Relaxed structures from a DFT study of SiH2Br2 adsorbed on Mo(110)

They can include metastable forms and reference structures, such as a clean host or a free molecule. Learned potentials proposed many of the starting structures, and made any amorphous part.

A slab (Br2H2Mo64Si), relaxed in rev-vdW-DF2 with the first 32 atoms held:
69
Lattice="10.9074 0 0 -3.6358 10.2836 0 0 0 25" pbc="T T F"
Mo 0 0 6
Mo 2.727 0 6
Mo 5.454 0 6
Mo 8.181 0 6
Mo -0.909 2.571 6
Mo 1.818 2.571 6
Mo 4.545 2.571 6
Mo 7.272 2.571 6
Mo -1.818 5.142 6
Mo 0.909 5.142 6
Mo 3.636 5.142 6
Mo 6.363 5.142 6
Mo -2.727 7.713 6
Mo 0 7.713 6
Mo 2.727 7.713 6
Mo 5.454 7.713 6
Mo 0.909 1.285 8.226
Mo 3.636 1.285 8.226
Mo 6.363 1.285 8.226
Mo 9.089 1.285 8.226
Mo 0 3.856 8.226
Mo 2.727 3.856 8.226
Mo 5.454 3.856 8.226
Mo 8.181 3.856 8.226
Mo -0.909 6.427 8.226
Mo 1.818 6.427 8.226
Mo 4.545 6.427 8.226
Mo 7.272 6.427 8.226
Mo -1.818 8.998 8.226
Mo 0.909 8.998 8.226
Mo 3.636 8.998 8.226
Mo 6.363 8.998 8.226
Mo 0.002 0.003 10.462
Mo 1.818 2.57 10.466
Mo 4.546 2.566 10.461
Mo 7.275 2.567 10.45
Mo 9.995 2.575 10.458
Mo 0.907 5.143 10.46
Mo 3.63 5.141 10.463
Mo 6.362 5.146 10.475
Mo 9.083 5.148 10.461
Mo -0.001 7.712 10.46
Mo 2.732 7.708 10.462
Mo 5.453 7.707 10.474
Mo 8.177 7.72 10.468
Mo -0.907 10.28 10.465
Mo 1.82 10.281 10.458
Mo 4.548 10.281 10.458
Mo 0.93 1.31 12.583
Mo 3.638 1.282 12.605
Mo 6.367 1.268 12.61
Mo 9.073 1.322 12.593
Mo 5.449 3.8 12.56
Mo 8.189 3.832 12.61
Mo -0.004 3.865 12.602
Mo 2.713 3.854 12.605
Mo -0.915 6.43 12.606
Mo 1.824 6.422 12.606
Mo 7.303 6.383 12.629
Mo 4.493 6.461 12.643
Mo -1.785 9.003 12.597
Mo 0.911 8.996 12.603
Mo 3.626 9.003 12.6
Mo 6.369 9.049 12.628
Br 5.788 5.976 15.005
Br 6.727 9.485 15.357
H 3.914 8.346 15.969
Si 5.319 7.944 16.235
H 5.656 7.709 17.669

A slab (Br2H2Mo64Si), relaxed in rev-vdW-DF2 with the first 32 atoms held:
69
Lattice="10.9074 0 0 -3.6358 10.2836 0 0 0 25" pbc="T T F"
Mo 0 0 6
Mo 2.727 0 6
Mo 5.454 0 6
Mo 8.181 0 6
Mo -0.909 2.571 6
Mo 1.818 2.571 6
Mo 4.545 2.571 6
Mo 7.272 2.571 6
Mo -1.818 5.142 6
Mo 0.909 5.142 6
Mo 3.636 5.142 6
Mo 6.363 5.142 6
Mo -2.727 7.713 6
Mo 0 7.713 6
Mo 2.727 7.713 6
Mo 5.454 7.713 6
Mo 0.909 1.285 8.226
Mo 3.636 1.285 8.226
Mo 6.363 1.285 8.226
Mo 9.089 1.285 8.226
Mo 0 3.856 8.226
Mo 2.727 3.856 8.226
Mo 5.454 3.856 8.226
Mo 8.181 3.856 8.226
Mo -0.909 6.427 8.226
Mo 1.818 6.427 8.226
Mo 4.545 6.427 8.226
Mo 7.272 6.427 8.226
Mo -1.818 8.998 8.226
Mo 0.909 8.998 8.226
Mo 3.636 8.998 8.226
Mo 6.363 8.998 8.226
Mo 8.191 0.015 10.437
Mo 4.543 2.554 10.438
Mo 0.898 5.127 10.437
Mo -2.712 7.72 10.438
Mo 2.718 7.719 10.44
Mo 5.463 0.005 10.467
Mo 1.822 2.57 10.471
Mo 7.264 2.577 10.471
Mo 9.993 2.575 10.469
Mo 3.637 5.141 10.483
Mo 6.358 5.145 10.472
Mo 9.081 5.147 10.471
Mo -0.001 7.702 10.467
Mo 5.455 7.712 10.483
Mo -3.634 10.28 10.471
Mo -0.901 10.278 10.47
Mo 0.906 1.287 12.603
Mo 3.637 1.285 12.616
Mo 6.348 1.315 12.6
Mo 9.09 1.288 12.604
Mo 2.724 3.825 12.593
Mo 5.472 3.835 12.63
Mo 8.243 3.812 12.614
Mo -0.003 3.854 12.604
Mo -0.942 6.432 12.6
Mo 1.814 6.404 12.646
Mo 4.518 6.446 12.617
Mo 7.298 6.417 12.63
Mo -1.817 8.997 12.616
Mo 3.656 9.01 12.646
Mo 6.391 9.011 12.593
Mo 0.861 9.032 12.662
H 2.328 6.302 14.434
H 3.922 8.56 14.435
Si 2.3 8.014 14.524
Br 5.838 5.513 14.725
Br 2.218 8.072 16.764

A slab (Br2H2Mo64Si), relaxed in rev-vdW-DF2 with the first 32 atoms held:
69
Lattice="10.9074 0 0 -3.6358 10.2836 0 0 0 25" pbc="T T F"
Mo 0 0 6
Mo 2.727 0 6
Mo 5.454 0 6
Mo 8.181 0 6
Mo -0.909 2.571 6
Mo 1.818 2.571 6
Mo 4.545 2.571 6
Mo 7.272 2.571 6
Mo -1.818 5.142 6
Mo 0.909 5.142 6
Mo 3.636 5.142 6
Mo 6.363 5.142 6
Mo -2.727 7.713 6
Mo 0 7.713 6
Mo 2.727 7.713 6
Mo 5.454 7.713 6
Mo 0.909 1.285 8.226
Mo 3.636 1.285 8.226
Mo 6.363 1.285 8.226
Mo 9.089 1.285 8.226
Mo 0 3.856 8.226
Mo 2.727 3.856 8.226
Mo 5.454 3.856 8.226
Mo 8.181 3.856 8.226
Mo -0.909 6.427 8.226
Mo 1.818 6.427 8.226
Mo 4.545 6.427 8.226
Mo 7.272 6.427 8.226
Mo -1.818 8.998 8.226
Mo 0.909 8.998 8.226
Mo 3.636 8.998 8.226
Mo 6.363 8.998 8.226
Mo 1.819 2.589 10.433
Mo 7.262 2.577 10.421
Mo -1.799 5.163 10.449
Mo 0.002 7.736 10.445
Mo 5.439 7.709 10.437
Mo 1.802 10.256 10.433
Mo 2.707 0.007 10.479
Mo 10.902 0.011 10.477
Mo 4.546 2.565 10.468
Mo 9.993 2.583 10.493
Mo 0.906 5.144 10.476
Mo 3.649 5.131 10.464
Mo 6.372 5.144 10.486
Mo -2.733 7.727 10.48
Mo 2.733 7.703 10.467
Mo 4.545 10.282 10.469
Mo 6.324 1.238 12.62
Mo 0.864 1.318 12.647
Mo 3.617 1.3 12.575
Mo 9.036 1.33 12.629
Mo 0.113 3.782 12.649
Mo 2.759 3.857 12.616
Mo 1.839 6.426 12.574
Mo 4.543 6.432 12.627
Mo -0.957 6.458 12.628
Mo 7.187 6.465 12.582
Mo 0.9 8.992 12.586
Mo 3.675 8.97 12.606
Mo 6.313 9.051 12.639
Mo 5.452 3.885 12.68
Mo 8.199 3.911 12.697
Mo -1.728 8.919 12.655
H 6.45 1.029 14.449
Si 7.023 2.64 14.492
Br -1.143 4.824 14.714
Br -3.079 9.874 14.717
H 7.177 2.674 15.982

A slab (Br2H2Mo64Si), relaxed in rev-vdW-DF2 with the first 32 atoms held:
69
Lattice="10.9074 0 0 -3.6358 10.2836 0 0 0 25" pbc="T T F"
Mo 0 0 6
Mo 2.727 0 6
Mo 5.454 0 6
Mo 8.181 0 6
Mo -0.909 2.571 6
Mo 1.818 2.571 6
Mo 4.545 2.571 6
Mo 7.272 2.571 6
Mo -1.818 5.142 6
Mo 0.909 5.142 6
Mo 3.636 5.142 6
Mo 6.363 5.142 6
Mo -2.727 7.713 6
Mo 0 7.713 6
Mo 2.727 7.713 6
Mo 5.454 7.713 6
Mo 0.909 1.285 8.226
Mo 3.636 1.285 8.226
Mo 6.363 1.285 8.226
Mo 9.089 1.285 8.226
Mo 0 3.856 8.226
Mo 2.727 3.856 8.226
Mo 5.454 3.856 8.226
Mo 8.181 3.856 8.226
Mo -0.909 6.427 8.226
Mo 1.818 6.427 8.226
Mo 4.545 6.427 8.226
Mo 7.272 6.427 8.226
Mo -1.818 8.998 8.226
Mo 0.909 8.998 8.226
Mo 3.636 8.998 8.226
Mo 6.363 8.998 8.226
Mo 1.798 2.542 10.438
Mo 3.636 5.142 10.428
Mo 5.474 7.741 10.438
Mo 0 0 10.476
Mo 5.454 0 10.458
Mo 8.174 0.001 10.468
Mo 4.541 2.579 10.477
Mo 7.261 2.579 10.47
Mo 9.995 2.577 10.468
Mo -1.818 5.142 10.458
Mo 0.917 5.141 10.478
Mo 6.354 5.143 10.477
Mo -2.723 7.707 10.468
Mo 0.011 7.705 10.47
Mo 2.731 7.705 10.478
Mo -0.902 10.282 10.468
Mo 0.904 1.278 12.59
Mo 3.65 1.255 12.603
Mo 6.365 1.274 12.609
Mo 9.091 1.284 12.604
Mo 2.701 3.82 12.59
Mo -0.034 3.86 12.603
Mo 8.193 3.858 12.609
Mo -0.921 6.426 12.609
Mo 7.305 6.424 12.603
Mo 4.57 6.463 12.59
Mo -1.819 8.999 12.604
Mo 0.906 9.01 12.609
Mo 3.622 9.029 12.603
Mo 6.368 9.005 12.59
Mo 5.515 3.813 12.694
Mo 1.756 6.471 12.696
H 2.647 3.739 14.427
Si 3.634 5.142 14.443
H 4.626 6.541 14.428
Br 5.296 3.968 15.626
Br 1.985 6.316 15.64

A slab (Br2H2Mo64Si), relaxed in rev-vdW-DF2 with the first 32 atoms held:
69
Lattice="10.9074 0 0 -3.6358 10.2836 0 0 0 25" pbc="T T F"
Mo 0 0 6
Mo 2.727 0 6
Mo 5.454 0 6
Mo 8.181 0 6
Mo -0.909 2.571 6
Mo 1.818 2.571 6
Mo 4.545 2.571 6
Mo 7.272 2.571 6
Mo -1.818 5.142 6
Mo 0.909 5.142 6
Mo 3.636 5.142 6
Mo 6.363 5.142 6
Mo -2.727 7.713 6
Mo 0 7.713 6
Mo 2.727 7.713 6
Mo 5.454 7.713 6
Mo 0.909 1.285 8.226
Mo 3.636 1.285 8.226
Mo 6.363 1.285 8.226
Mo 9.089 1.285 8.226
Mo 0 3.856 8.226
Mo 2.727 3.856 8.226
Mo 5.454 3.856 8.226
Mo 8.181 3.856 8.226
Mo -0.909 6.427 8.226
Mo 1.818 6.427 8.226
Mo 4.545 6.427 8.226
Mo 7.272 6.427 8.226
Mo -1.818 8.998 8.226
Mo 0.909 8.998 8.226
Mo 3.636 8.998 8.226
Mo 6.363 8.998 8.226
Mo 5.455 0.003 10.462
Mo -0.908 2.566 10.461
Mo 1.821 2.567 10.45
Mo 4.541 2.575 10.459
Mo 7.271 2.57 10.466
Mo 0.909 5.146 10.475
Mo 3.629 5.148 10.461
Mo 6.36 5.143 10.46
Mo 9.083 5.141 10.463
Mo -2.722 7.708 10.462
Mo -0.001 7.707 10.474
Mo 2.723 7.72 10.469
Mo 5.453 7.712 10.46
Mo -3.634 10.281 10.458
Mo -0.906 10.281 10.458
Mo 4.546 10.28 10.465
Mo 0.913 1.268 12.61
Mo 3.62 1.322 12.592
Mo 6.384 1.31 12.583
Mo 9.092 1.282 12.605
Mo -0.005 3.8 12.561
Mo 2.735 3.833 12.61
Mo 5.45 3.865 12.602
Mo 8.167 3.854 12.605
Mo 1.849 6.383 12.629
Mo 4.539 6.43 12.606
Mo 7.278 6.422 12.606
Mo -0.961 6.461 12.643
Mo -1.828 9.003 12.6
Mo 0.916 9.049 12.628
Mo 3.669 9.003 12.597
Mo 6.364 8.996 12.603
Br 0.329 5.979 15.008
Br 1.269 9.487 15.359
H -1.554 8.357 15.934
Si -0.154 7.952 16.224
H 0.163 7.721 17.663
